Relaxed structures from a DFT study of B2H6 adsorbed on hydroxylated wurtzite ZnO(10-10), with 3.0 terminal OH, 3.0 bridging OH and 3.0 H2O per nm²

They can include metastable forms and reference structures, such as a clean host or a free molecule. Learned potentials proposed many of the starting structures, and made any amorphous part.

A slab (B2H38O80Zn64), relaxed in r2SCAN+rVV10 with the first 88 atoms held:
184
Lattice="12.9027 0 0 0 10.3924 0 0 0 35" pbc="T T F"
H 1.854 4.167 5.003
H 8.318 4.17 5.008
H 1.847 9.373 5
H 8.319 9.37 5.009
H 6.069 4.037 5.57
H 12.515 4.037 5.569
H 6.075 9.238 5.571
H 12.517 9.236 5.568
O 1.286 4.003 5.761
O 5.088 4.026 5.765
O 7.744 4.007 5.762
O 11.533 4.026 5.764
O 1.282 9.206 5.76
O 5.092 9.226 5.764
O 7.747 9.205 5.763
O 11.533 9.224 5.76
H 4.942 3.122 6.176
H 11.389 3.121 6.174
H 4.946 8.321 6.171
H 11.388 8.32 6.169
H 1.544 2.453 6.562
H 7.999 2.456 6.565
H 1.546 7.647 6.561
H 8.002 7.651 6.565
O 4.84 1.925 7.349
O 11.291 1.925 7.347
Zn 1.596 5.087 7.326
Zn 8.048 5.091 7.327
O 4.841 7.121 7.347
O 11.292 7.121 7.347
Zn 1.595 10.286 7.326
Zn 8.048 10.287 7.33
Zn 4.858 0.016 7.388
Zn 11.307 0.016 7.384
O 1.598 1.899 7.387
O 8.049 1.902 7.389
Zn 4.857 5.213 7.388
Zn 11.308 5.212 7.388
O 1.599 7.095 7.386
O 8.051 7.097 7.39
Zn 3.285 2.573 8.286
Zn 6.37 2.577 8.334
Zn 9.738 2.574 8.288
Zn 12.822 2.575 8.333
O 3.223 4.545 8.29
O 9.675 4.546 8.292
Zn 3.287 7.769 8.285
Zn 6.372 7.772 8.333
Zn 9.739 7.77 8.288
Zn 12.823 7.772 8.332
O 3.223 9.742 8.289
O 9.676 9.742 8.292
O 0.008 4.541 8.365
O 6.46 4.542 8.366
O 0.007 9.737 8.365
O 6.46 9.737 8.367
O 3.217 1.942 10.145
O 9.669 1.943 10.146
O 3.217 7.139 10.144
O 9.669 7.139 10.147
O 0 1.941 10.18
O 6.451 1.942 10.181
Zn 0.002 5.164 10.217
Zn 3.221 5.161 10.169
Zn 6.453 5.164 10.218
Zn 9.673 5.161 10.171
O 0 7.138 10.18
O 6.451 7.138 10.181
Zn 0.001 10.359 10.217
Zn 3.221 10.357 10.169
Zn 6.452 10.36 10.218
Zn 9.673 10.357 10.171
Zn 1.617 2.58 11.08
Zn 4.825 2.575 11.082
Zn 8.068 2.58 11.08
Zn 11.278 2.576 11.082
O 1.624 4.546 11.136
O 4.824 4.545 11.131
O 8.075 4.546 11.136
O 11.277 4.545 11.132
Zn 1.617 7.777 11.079
Zn 4.826 7.771 11.081
Zn 8.068 7.777 11.08
Zn 11.279 7.772 11.082
O 1.623 9.742 11.136
O 4.824 9.74 11.131
O 8.075 9.743 11.136
O 11.276 9.74 11.132
O 1.598 1.963 12.952
O 4.841 1.959 12.956
O 8.048 1.963 12.952
O 11.295 1.959 12.956
Zn 1.608 5.191 12.989
Zn 4.839 5.184 12.984
Zn 8.057 5.191 12.988
Zn 11.294 5.184 12.984
O 1.596 7.16 12.953
O 4.841 7.156 12.956
O 8.05 7.16 12.953
O 11.296 7.156 12.958
Zn 1.608 10.386 12.989
Zn 4.84 10.379 12.983
Zn 8.057 10.387 12.988
Zn 11.294 10.379 12.984
Zn -0.001 2.581 13.915
Zn 3.217 2.584 13.876
Zn 6.448 2.58 13.915
Zn 9.668 2.584 13.871
O 0.003 4.559 13.93
O 3.22 4.557 13.905
O 6.452 4.558 13.925
O 9.672 4.556 13.898
Zn 3.216 7.779 13.877
Zn 6.448 7.777 13.914
Zn 9.67 7.778 13.877
Zn 12.9 7.775 13.923
O 0.003 9.753 13.927
O 3.222 9.752 13.902
O 6.453 9.754 13.927
O 9.671 9.751 13.896
O 3.21 1.961 15.724
O 9.659 1.958 15.718
Zn 9.748 5.193 15.742
O 3.208 7.156 15.725
O 9.664 7.157 15.727
Zn 3.302 10.388 15.748
Zn 9.744 10.385 15.74
O 6.446 1.963 15.792
O 12.901 1.962 15.791
Zn 3.299 5.192 15.752
Zn 6.381 5.189 15.784
Zn 12.837 5.192 15.788
O 6.447 7.161 15.791
O 12.896 7.164 15.804
Zn 6.383 10.383 15.787
Zn 12.837 10.381 15.786
Zn 4.814 2.632 16.7
Zn 11.266 2.629 16.688
O 1.617 4.516 16.697
O 4.833 4.541 16.732
O 8.069 4.514 16.687
O 11.281 4.536 16.723
Zn 4.815 7.829 16.699
Zn 11.264 7.83 16.72
O 1.623 9.713 16.688
O 4.833 9.737 16.733
O 8.07 9.709 16.693
O 11.278 9.74 16.72
Zn 1.621 2.507 16.761
Zn 8.071 2.508 16.756
Zn 1.622 7.707 16.771
Zn 8.072 7.704 16.759
H 1.669 5.066 17.523
H 8.115 5.068 17.512
H 1.668 10.258 17.517
H 8.125 10.261 17.517
H 4.732 0.542 17.912
H 11.171 0.536 17.878
H 4.741 5.74 17.912
H 11.164 5.7 17.88
O 1.93 1.429 18.328
O 4.585 1.446 18.321
O 8.39 1.429 18.321
O 11.032 1.437 18.308
O 1.948 6.62 18.328
O 4.595 6.644 18.321
O 8.371 6.61 18.32
O 11.012 6.599 18.31
H 3.603 1.458 18.514
H 10.046 1.452 18.496
H 10.024 6.614 18.489
H 3.61 6.654 18.509
H 0.023 8.986 18.989
H 1.374 1.603 19.091
H 7.824 1.587 19.081
H 1.413 6.827 19.099
H 7.811 6.785 19.081
H 10.06 9.195 19.401
B 12.501 9.052 20.102
H 11.578 8.135 20.244
H 11.716 10.098 20.183
B 10.783 9.18 20.347
H 0.328 9.03 21.041
H 10.362 9.251 21.456

A slab (B2H38O80Zn64), relaxed in r2SCAN+rVV10 with the first 88 atoms held:
184
Lattice="12.9027 0 0 0 10.3924 0 0 0 35" pbc="T T F"
H 1.854 4.167 5.003
H 8.318 4.17 5.008
H 1.847 9.373 5
H 8.319 9.37 5.009
H 6.069 4.037 5.57
H 12.515 4.037 5.569
H 6.075 9.238 5.571
H 12.517 9.236 5.568
O 1.286 4.003 5.761
O 5.088 4.026 5.765
O 7.744 4.007 5.762
O 11.533 4.026 5.764
O 1.282 9.206 5.76
O 5.092 9.226 5.764
O 7.747 9.205 5.763
O 11.533 9.224 5.76
H 4.942 3.122 6.176
H 11.389 3.121 6.174
H 4.946 8.321 6.171
H 11.388 8.32 6.169
H 1.544 2.453 6.562
H 7.999 2.456 6.565
H 1.546 7.647 6.561
H 8.002 7.651 6.565
O 4.84 1.925 7.349
O 11.291 1.925 7.347
Zn 1.596 5.087 7.326
Zn 8.048 5.091 7.327
O 4.841 7.121 7.347
O 11.292 7.121 7.347
Zn 1.595 10.286 7.326
Zn 8.048 10.287 7.33
Zn 4.858 0.016 7.388
Zn 11.307 0.016 7.384
O 1.598 1.899 7.387
O 8.049 1.902 7.389
Zn 4.857 5.213 7.388
Zn 11.308 5.212 7.388
O 1.599 7.095 7.386
O 8.051 7.097 7.39
Zn 3.285 2.573 8.286
Zn 6.37 2.577 8.334
Zn 9.738 2.574 8.288
Zn 12.822 2.575 8.333
O 3.223 4.545 8.29
O 9.675 4.546 8.292
Zn 3.287 7.769 8.285
Zn 6.372 7.772 8.333
Zn 9.739 7.77 8.288
Zn 12.823 7.772 8.332
O 3.223 9.742 8.289
O 9.676 9.742 8.292
O 0.008 4.541 8.365
O 6.46 4.542 8.366
O 0.007 9.737 8.365
O 6.46 9.737 8.367
O 3.217 1.942 10.145
O 9.669 1.943 10.146
O 3.217 7.139 10.144
O 9.669 7.139 10.147
O 0 1.941 10.18
O 6.451 1.942 10.181
Zn 0.002 5.164 10.217
Zn 3.221 5.161 10.169
Zn 6.453 5.164 10.218
Zn 9.673 5.161 10.171
O 0 7.138 10.18
O 6.451 7.138 10.181
Zn 0.001 10.359 10.217
Zn 3.221 10.357 10.169
Zn 6.452 10.36 10.218
Zn 9.673 10.357 10.171
Zn 1.617 2.58 11.08
Zn 4.825 2.575 11.082
Zn 8.068 2.58 11.08
Zn 11.278 2.576 11.082
O 1.624 4.546 11.136
O 4.824 4.545 11.131
O 8.075 4.546 11.136
O 11.277 4.545 11.132
Zn 1.617 7.777 11.079
Zn 4.826 7.771 11.081
Zn 8.068 7.777 11.08
Zn 11.279 7.772 11.082
O 1.623 9.742 11.136
O 4.824 9.74 11.131
O 8.075 9.743 11.136
O 11.276 9.74 11.132
O 1.598 1.963 12.952
O 4.841 1.959 12.956
O 8.047 1.963 12.952
O 11.295 1.959 12.956
Zn 1.608 5.192 12.989
Zn 4.839 5.184 12.984
Zn 8.057 5.191 12.988
Zn 11.294 5.184 12.984
O 1.596 7.16 12.953
O 4.841 7.156 12.956
O 8.05 7.16 12.953
O 11.296 7.156 12.958
Zn 1.608 10.386 12.989
Zn 4.84 10.379 12.984
Zn 8.057 10.387 12.988
Zn 11.293 10.379 12.984
Zn -0.001 2.581 13.915
Zn 3.216 2.584 13.877
Zn 6.447 2.58 13.915
Zn 9.668 2.583 13.871
O 0.003 4.559 13.929
O 3.22 4.557 13.905
O 6.452 4.558 13.925
O 9.672 4.556 13.898
Zn 3.216 7.779 13.878
Zn 6.448 7.777 13.914
Zn 9.67 7.779 13.878
Zn 12.9 7.776 13.923
O 0.003 9.753 13.927
O 3.221 9.752 13.903
O 6.452 9.755 13.928
O 9.671 9.751 13.897
O 3.209 1.961 15.724
O 9.659 1.958 15.719
Zn 9.747 5.193 15.741
O 3.208 7.157 15.725
O 9.664 7.157 15.727
Zn 3.301 10.388 15.749
Zn 9.745 10.385 15.741
O 6.445 1.963 15.792
O 12.901 1.963 15.791
Zn 3.298 5.193 15.752
Zn 6.38 5.189 15.784
Zn 12.837 5.192 15.788
O 6.447 7.161 15.791
O 12.896 7.164 15.804
Zn 6.382 10.383 15.787
Zn 12.837 10.381 15.786
Zn 4.814 2.633 16.7
Zn 11.266 2.629 16.688
O 1.617 4.516 16.698
O 4.832 4.541 16.732
O 8.069 4.514 16.686
O 11.281 4.536 16.723
Zn 4.815 7.829 16.699
Zn 11.264 7.83 16.72
O 1.622 9.713 16.69
O 4.832 9.737 16.734
O 8.069 9.71 16.693
O 11.279 9.74 16.721
Zn 1.621 2.508 16.762
Zn 8.071 2.509 16.756
Zn 1.621 7.707 16.771
Zn 8.072 7.704 16.76
H 1.668 5.066 17.524
H 8.115 5.068 17.511
H 1.667 10.258 17.519
H 8.125 10.261 17.518
H 4.732 0.543 17.913
H 11.173 0.537 17.882
H 4.74 5.74 17.912
H 11.162 5.7 17.879
O 1.931 1.43 18.329
O 4.585 1.447 18.322
O 8.39 1.431 18.322
O 11.032 1.438 18.308
O 1.946 6.622 18.33
O 4.593 6.644 18.321
O 8.37 6.609 18.32
O 11.011 6.599 18.31
H 3.603 1.458 18.515
H 10.046 1.454 18.496
H 10.023 6.615 18.488
H 3.609 6.655 18.511
H 12.896 9.006 19.016
H 1.372 1.602 19.091
H 7.824 1.589 19.082
H 1.411 6.829 19.101
H 7.812 6.785 19.082
H 10.023 9.204 19.402
B 12.459 9.052 20.125
H 11.534 8.132 20.238
H 11.67 10.095 20.215
B 10.737 9.173 20.355
H 0.274 9.015 21.073
H 10.305 9.221 21.461

A slab (B2H38O80Zn64), relaxed in r2SCAN+rVV10 with the first 88 atoms held:
184
Lattice="12.9027 0 0 0 10.3924 0 0 0 35" pbc="T T F"
H 1.854 4.167 5.003
H 8.318 4.17 5.008
H 1.847 9.373 5
H 8.319 9.37 5.009
H 6.069 4.037 5.57
H 12.515 4.037 5.569
H 6.075 9.238 5.571
H 12.517 9.236 5.568
O 1.286 4.003 5.761
O 5.088 4.026 5.765
O 7.744 4.007 5.762
O 11.533 4.026 5.764
O 1.282 9.206 5.76
O 5.092 9.226 5.764
O 7.747 9.205 5.763
O 11.533 9.224 5.76
H 4.942 3.122 6.176
H 11.389 3.121 6.174
H 4.946 8.321 6.171
H 11.388 8.32 6.169
H 1.544 2.453 6.562
H 7.999 2.456 6.565
H 1.546 7.647 6.561
H 8.002 7.651 6.565
O 4.84 1.925 7.349
O 11.291 1.925 7.347
Zn 1.596 5.087 7.326
Zn 8.048 5.091 7.327
O 4.841 7.121 7.347
O 11.292 7.121 7.347
Zn 1.595 10.286 7.326
Zn 8.048 10.287 7.33
Zn 4.858 0.016 7.388
Zn 11.307 0.016 7.384
O 1.598 1.899 7.387
O 8.049 1.902 7.389
Zn 4.857 5.213 7.388
Zn 11.308 5.212 7.388
O 1.599 7.095 7.386
O 8.051 7.097 7.39
Zn 3.285 2.573 8.286
Zn 6.37 2.577 8.334
Zn 9.738 2.574 8.288
Zn 12.822 2.575 8.333
O 3.223 4.545 8.29
O 9.675 4.546 8.292
Zn 3.287 7.769 8.285
Zn 6.372 7.772 8.333
Zn 9.739 7.77 8.288
Zn 12.823 7.772 8.332
O 3.223 9.742 8.289
O 9.676 9.742 8.292
O 0.008 4.541 8.365
O 6.46 4.542 8.366
O 0.007 9.737 8.365
O 6.46 9.737 8.367
O 3.217 1.942 10.145
O 9.669 1.943 10.146
O 3.217 7.139 10.144
O 9.669 7.139 10.147
O 0 1.941 10.18
O 6.451 1.942 10.181
Zn 0.002 5.164 10.217
Zn 3.221 5.161 10.169
Zn 6.453 5.164 10.218
Zn 9.673 5.161 10.171
O 0 7.138 10.18
O 6.451 7.138 10.181
Zn 0.001 10.359 10.217
Zn 3.221 10.357 10.169
Zn 6.452 10.36 10.218
Zn 9.673 10.357 10.171
Zn 1.617 2.58 11.08
Zn 4.825 2.575 11.082
Zn 8.068 2.58 11.08
Zn 11.278 2.576 11.082
O 1.624 4.546 11.136
O 4.824 4.545 11.131
O 8.075 4.546 11.136
O 11.277 4.545 11.132
Zn 1.617 7.777 11.079
Zn 4.826 7.771 11.081
Zn 8.068 7.777 11.08
Zn 11.279 7.772 11.082
O 1.623 9.742 11.136
O 4.824 9.74 11.131
O 8.075 9.743 11.136
O 11.276 9.74 11.132
O 1.599 1.963 12.953
O 4.844 1.96 12.958
O 8.047 1.964 12.954
O 11.293 1.96 12.957
Zn 1.606 5.191 12.987
Zn 4.842 5.183 12.984
Zn 8.06 5.19 12.989
Zn 11.292 5.184 12.985
O 1.596 7.159 12.951
O 4.843 7.156 12.956
O 8.05 7.159 12.952
O 11.293 7.156 12.957
Zn 1.606 10.387 12.988
Zn 4.842 10.38 12.983
Zn 8.059 10.388 12.989
Zn 11.29 10.38 12.984
Zn 3.219 2.583 13.878
Zn 6.448 2.579 13.923
Zn 9.667 2.583 13.878
Zn 12.9 2.581 13.914
O 0.002 4.558 13.928
O 3.22 4.554 13.897
O 6.454 4.557 13.927
O 9.673 4.556 13.903
Zn 3.216 7.78 13.871
Zn 6.45 7.777 13.914
Zn 9.668 7.781 13.876
Zn 12.9 7.777 13.915
O 0.001 9.754 13.926
O 3.221 9.752 13.898
O 6.454 9.755 13.929
O 9.671 9.753 13.905
O 3.213 1.961 15.727
O 9.66 1.96 15.725
Zn 3.294 5.189 15.74
Zn 9.753 5.192 15.749
O 3.208 7.154 15.719
O 9.662 7.157 15.724
Zn 3.296 10.389 15.741
O 6.445 1.968 15.804
O 12.899 1.965 15.791
Zn 6.386 5.185 15.786
Zn 12.834 5.188 15.787
O 6.449 7.159 15.791
O 12.898 7.16 15.792
Zn 6.385 10.388 15.787
Zn 9.75 10.389 15.752
Zn 12.832 10.385 15.784
Zn 4.813 2.634 16.72
Zn 11.267 2.633 16.699
O 1.618 4.513 16.693
O 4.827 4.544 16.721
O 8.074 4.516 16.689
O 11.284 4.542 16.733
Zn 4.815 7.825 16.688
Zn 11.266 7.829 16.7
O 1.618 9.71 16.687
O 4.83 9.733 16.724
O 8.068 9.712 16.697
O 11.284 9.737 16.732
Zn 1.621 2.508 16.759
Zn 8.073 2.511 16.77
Zn 1.62 7.705 16.756
Zn 8.072 7.704 16.76
H 1.674 5.065 17.518
H 8.119 5.061 17.518
H 1.664 10.264 17.512
H 8.12 10.261 17.523
H 4.711 0.505 17.88
H 11.193 0.545 17.913
H 4.722 5.734 17.881
H 11.184 5.739 17.912
O 1.919 1.415 18.32
O 4.559 1.404 18.309
O 8.398 1.425 18.329
O 11.046 1.448 18.321
O 1.94 6.627 18.322
O 4.583 6.635 18.308
O 8.384 6.627 18.328
O 11.038 6.643 18.322
H 3.571 1.42 18.488
H 10.061 1.459 18.509
H 3.597 6.651 18.497
H 10.056 6.655 18.514
H 6.449 3.812 18.989
H 1.362 1.592 19.082
H 7.866 1.632 19.101
H 1.373 6.784 19.082
H 7.827 6.802 19.091
H 3.585 4.014 19.429
B 6.032 3.846 20.106
H 5.108 2.926 20.226
H 5.249 4.891 20.221
B 4.316 3.969 20.368
H 6.766 3.796 21.042
H 3.905 4.01 21.482

A slab (B2H38O80Zn64), relaxed in r2SCAN+rVV10 with the first 88 atoms held:
184
Lattice="12.9027 0 0 0 10.3924 0 0 0 35" pbc="T T F"
H 1.854 4.167 5.003
H 8.318 4.17 5.008
H 1.847 9.373 5
H 8.319 9.37 5.009
H 6.069 4.037 5.57
H 12.515 4.037 5.569
H 6.075 9.238 5.571
H 12.517 9.236 5.568
O 1.286 4.003 5.761
O 5.088 4.026 5.765
O 7.744 4.007 5.762
O 11.533 4.026 5.764
O 1.282 9.206 5.76
O 5.092 9.226 5.764
O 7.747 9.205 5.763
O 11.533 9.224 5.76
H 4.942 3.122 6.176
H 11.389 3.121 6.174
H 4.946 8.321 6.171
H 11.388 8.32 6.169
H 1.544 2.453 6.562
H 7.999 2.456 6.565
H 1.546 7.647 6.561
H 8.002 7.651 6.565
O 4.84 1.925 7.349
O 11.291 1.925 7.347
Zn 1.596 5.087 7.326
Zn 8.048 5.091 7.327
O 4.841 7.121 7.347
O 11.292 7.121 7.347
Zn 1.595 10.286 7.326
Zn 8.048 10.287 7.33
Zn 4.858 0.016 7.388
Zn 11.307 0.016 7.384
O 1.598 1.899 7.387
O 8.049 1.902 7.389
Zn 4.857 5.213 7.388
Zn 11.308 5.212 7.388
O 1.599 7.095 7.386
O 8.051 7.097 7.39
Zn 3.285 2.573 8.286
Zn 6.37 2.577 8.334
Zn 9.738 2.574 8.288
Zn 12.822 2.575 8.333
O 3.223 4.545 8.29
O 9.675 4.546 8.292
Zn 3.287 7.769 8.285
Zn 6.372 7.772 8.333
Zn 9.739 7.77 8.288
Zn 12.823 7.772 8.332
O 3.223 9.742 8.289
O 9.676 9.742 8.292
O 0.008 4.541 8.365
O 6.46 4.542 8.366
O 0.007 9.737 8.365
O 6.46 9.737 8.367
O 3.217 1.942 10.145
O 9.669 1.943 10.146
O 3.217 7.139 10.144
O 9.669 7.139 10.147
O 0 1.941 10.18
O 6.451 1.942 10.181
Zn 0.002 5.164 10.217
Zn 3.221 5.161 10.169
Zn 6.453 5.164 10.218
Zn 9.673 5.161 10.171
O 0 7.138 10.18
O 6.451 7.138 10.181
Zn 0.001 10.359 10.217
Zn 3.221 10.357 10.169
Zn 6.452 10.36 10.218
Zn 9.673 10.357 10.171
Zn 1.617 2.58 11.08
Zn 4.825 2.575 11.082
Zn 8.068 2.58 11.08
Zn 11.278 2.576 11.082
O 1.624 4.546 11.136
O 4.824 4.545 11.131
O 8.075 4.546 11.136
O 11.277 4.545 11.132
Zn 1.617 7.777 11.079
Zn 4.826 7.771 11.081
Zn 8.068 7.777 11.08
Zn 11.279 7.772 11.082
O 1.623 9.742 11.136
O 4.824 9.74 11.131
O 8.075 9.743 11.136
O 11.276 9.74 11.132
O 8.043 7.158 12.945
O 11.287 7.153 12.949
O 1.608 1.963 12.954
O 4.839 1.957 12.954
O 8.048 1.964 12.951
O 11.291 1.959 12.953
Zn 1.615 5.189 12.99
Zn 4.837 5.187 12.986
Zn 8.059 5.19 12.984
Zn 11.29 5.182 12.981
O 1.617 7.16 12.96
O 4.829 7.161 12.972
Zn 1.622 10.384 12.993
Zn 4.832 10.376 12.987
Zn 8.057 10.39 12.988
Zn 11.29 10.381 12.983
Zn 3.223 2.602 13.877
Zn 6.446 2.573 13.917
Zn 9.667 2.579 13.876
Zn 12.901 2.577 13.906
O 0.003 4.553 13.911
O 3.224 4.579 13.931
O 6.453 4.552 13.914
O 9.671 4.552 13.894
Zn 3.217 7.762 13.932
Zn 6.45 7.787 13.909
Zn 9.661 7.785 13.862
Zn 12.899 7.781 13.881
O 3.224 9.734 13.92
O 0.005 9.755 13.916
O 6.451 9.762 13.928
O 9.67 9.755 13.901
Zn 9.743 0.005 15.749
O 3.237 1.966 15.715
O 9.659 1.967 15.726
Zn 9.742 5.182 15.737
O 9.652 7.145 15.701
O 12.886 7.148 15.747
Zn 3.321 0.007 15.759
O 6.449 1.97 15.795
O 12.882 1.963 15.779
Zn 3.293 5.179 15.8
Zn 6.408 5.19 15.763
Zn 12.826 5.177 15.768
O 3.189 7.156 15.832
O 6.464 7.161 15.776
Zn 6.39 10.391 15.792
Zn 12.825 10.389 15.774
O 1.595 4.477 16.641
Zn 11.249 7.834 16.632
Zn 1.622 2.459 16.736
Zn 4.824 2.642 16.724
Zn 11.266 2.631 16.714
O 8.075 4.516 16.696
O 11.277 4.544 16.724
O 4.862 4.555 16.728
Zn 1.57 7.755 16.719
Zn 4.851 7.833 16.719
O 4.845 9.732 16.738
O 8.072 9.705 16.694
O 11.28 9.732 16.714
O 1.622 9.752 16.673
Zn 8.071 2.51 16.771
Zn 8.078 7.697 16.77
H 8.149 5.079 17.514
H 1.66 10.278 17.519
H 8.121 10.261 17.518
H 1.632 4.733 17.591
H 11.22 5.705 17.835
H 11.182 0.544 17.931
H 4.742 0.561 17.947
H 4.933 5.674 17.862
O 1.956 1.424 18.314
O 8.373 1.413 18.322
O 11.023 1.448 18.322
O 4.588 1.468 18.333
O 5.015 6.589 18.302
O 8.482 6.625 18.317
O 11.133 6.62 18.269
H 3.597 1.48 18.513
H 10.04 1.452 18.516
H 10.164 6.66 18.527
O 1.043 7.162 18.522
H 0.096 7.004 18.674
H 2.96 4.983 18.783
H 4.277 6.654 18.933
H 7.814 1.575 19.086
H 1.476 1.692 19.104
H 7.897 6.749 19.07
H 1.056 4.466 19.3
H 2.947 7.549 19.576
B 2.162 4.81 19.676
B 1.827 7.131 19.762
H 1.926 5.909 20.316
H 2.609 4.145 20.573
H 1.261 7.606 20.71

A slab (B2H38O80Zn64), relaxed in r2SCAN+rVV10 with the first 88 atoms held:
184
Lattice="12.9027 0 0 0 10.3924 0 0 0 35" pbc="T T F"
H 1.854 4.167 5.003
H 8.318 4.17 5.008
H 1.847 9.373 5
H 8.319 9.37 5.009
H 6.069 4.037 5.57
H 12.515 4.037 5.569
H 6.075 9.238 5.571
H 12.517 9.236 5.568
O 1.286 4.003 5.761
O 5.088 4.026 5.765
O 7.744 4.007 5.762
O 11.533 4.026 5.764
O 1.282 9.206 5.76
O 5.092 9.226 5.764
O 7.747 9.205 5.763
O 11.533 9.224 5.76
H 4.942 3.122 6.176
H 11.389 3.121 6.174
H 4.946 8.321 6.171
H 11.388 8.32 6.169
H 1.544 2.453 6.562
H 7.999 2.456 6.565
H 1.546 7.647 6.561
H 8.002 7.651 6.565
O 4.84 1.925 7.349
O 11.291 1.925 7.347
Zn 1.596 5.087 7.326
Zn 8.048 5.091 7.327
O 4.841 7.121 7.347
O 11.292 7.121 7.347
Zn 1.595 10.286 7.326
Zn 8.048 10.287 7.33
Zn 4.858 0.016 7.388
Zn 11.307 0.016 7.384
O 1.598 1.899 7.387
O 8.049 1.902 7.389
Zn 4.857 5.213 7.388
Zn 11.308 5.212 7.388
O 1.599 7.095 7.386
O 8.051 7.097 7.39
Zn 3.285 2.573 8.286
Zn 6.37 2.577 8.334
Zn 9.738 2.574 8.288
Zn 12.822 2.575 8.333
O 3.223 4.545 8.29
O 9.675 4.546 8.292
Zn 3.287 7.769 8.285
Zn 6.372 7.772 8.333
Zn 9.739 7.77 8.288
Zn 12.823 7.772 8.332
O 3.223 9.742 8.289
O 9.676 9.742 8.292
O 0.008 4.541 8.365
O 6.46 4.542 8.366
O 0.007 9.737 8.365
O 6.46 9.737 8.367
O 3.217 1.942 10.145
O 9.669 1.943 10.146
O 3.217 7.139 10.144
O 9.669 7.139 10.147
O 0 1.941 10.18
O 6.451 1.942 10.181
Zn 0.002 5.164 10.217
Zn 3.221 5.161 10.169
Zn 6.453 5.164 10.218
Zn 9.673 5.161 10.171
O 0 7.138 10.18
O 6.451 7.138 10.181
Zn 0.001 10.359 10.217
Zn 3.221 10.357 10.169
Zn 6.452 10.36 10.218
Zn 9.673 10.357 10.171
Zn 1.617 2.58 11.08
Zn 4.825 2.575 11.082
Zn 8.068 2.58 11.08
Zn 11.278 2.576 11.082
O 1.624 4.546 11.136
O 4.824 4.545 11.131
O 8.075 4.546 11.136
O 11.277 4.545 11.132
Zn 1.617 7.777 11.079
Zn 4.826 7.771 11.081
Zn 8.068 7.777 11.08
Zn 11.279 7.772 11.082
O 1.623 9.742 11.136
O 4.824 9.74 11.131
O 8.075 9.743 11.136
O 11.276 9.74 11.132
O 1.603 1.961 12.953
O 4.842 1.963 12.963
O 8.041 1.961 12.955
O 11.29 1.958 12.952
Zn 1.601 5.194 12.986
Zn 4.843 5.183 12.985
Zn 8.066 5.192 12.987
Zn 11.289 5.185 12.986
O 1.596 7.162 12.951
O 4.843 7.159 12.959
O 8.052 7.162 12.95
O 11.293 7.157 12.956
Zn 1.605 10.386 12.984
Zn 4.84 10.386 12.98
Zn 8.063 10.386 12.988
Zn 11.293 10.378 12.985
Zn 3.216 2.59 13.882
Zn 6.449 2.585 13.929
Zn 9.666 2.584 13.877
Zn 12.896 2.581 13.909
O 0.001 4.558 13.925
O 3.217 4.558 13.891
O 6.459 4.559 13.92
O 9.672 4.556 13.905
Zn 3.213 7.776 13.873
Zn 6.455 7.773 13.911
Zn 9.67 7.779 13.886
Zn 12.897 7.774 13.922
O 0.007 9.752 13.924
O 3.226 9.752 13.91
O 6.446 9.755 13.935
O 9.672 9.752 13.9
Zn 3.2 0.035 15.725
Zn 9.769 0.001 15.75
O 3.201 1.972 15.74
O 9.658 1.961 15.717
Zn 3.28 5.178 15.74
O 9.655 7.147 15.726
O 3.194 7.154 15.721
Zn 6.469 0.023 15.767
O 6.44 1.969 15.817
O 12.892 1.956 15.775
Zn 6.412 5.177 15.783
Zn 9.748 5.185 15.759
Zn 12.826 5.186 15.787
O 6.465 7.162 15.787
O 12.897 7.156 15.795
Zn 12.83 10.379 15.786
O 4.813 9.667 16.636
Zn 4.811 2.644 16.732
Zn 11.264 2.622 16.706
O 1.612 4.516 16.695
O 8.074 4.506 16.709
O 11.284 4.529 16.728
O 4.836 4.556 16.687
Zn 4.82 7.673 16.695
Zn 11.259 7.814 16.711
O 1.615 9.698 16.706
O 8.087 9.706 16.675
O 11.29 9.721 16.725
Zn 1.589 2.524 16.77
Zn 8.084 2.505 16.804
Zn 1.608 7.694 16.786
Zn 8.083 7.712 16.794
H 1.665 5.078 17.519
H 8.116 5.066 17.533
H 1.639 10.276 17.526
H 8.157 10.273 17.502
H 4.858 9.94 17.583
H 11.224 0.541 17.931
H 4.719 5.672 17.936
H 11.175 5.73 17.929
O 1.824 1.373 18.292
O 8.463 1.362 18.29
O 11.071 1.446 18.324
O 1.928 6.588 18.323
O 4.589 6.582 18.337
O 8.372 6.604 18.329
O 11.023 6.635 18.325
O 4.418 1.697 18.398
H 10.082 1.439 18.52
H 3.437 1.548 18.518
H 10.039 6.643 18.523
H 3.612 6.614 18.552
H 6.364 9.916 18.716
H 7.836 1.437 19.02
H 1.274 1.533 19.064
H 1.387 6.754 19.1
H 7.828 6.805 19.097
H 4.443 9.49 19.275
H 6.237 2.274 19.521
B 5.569 9.797 19.624
B 5.15 1.76 19.657
H 5.435 0.547 20.207
H 5.989 9.131 20.535
H 4.497 2.148 20.591
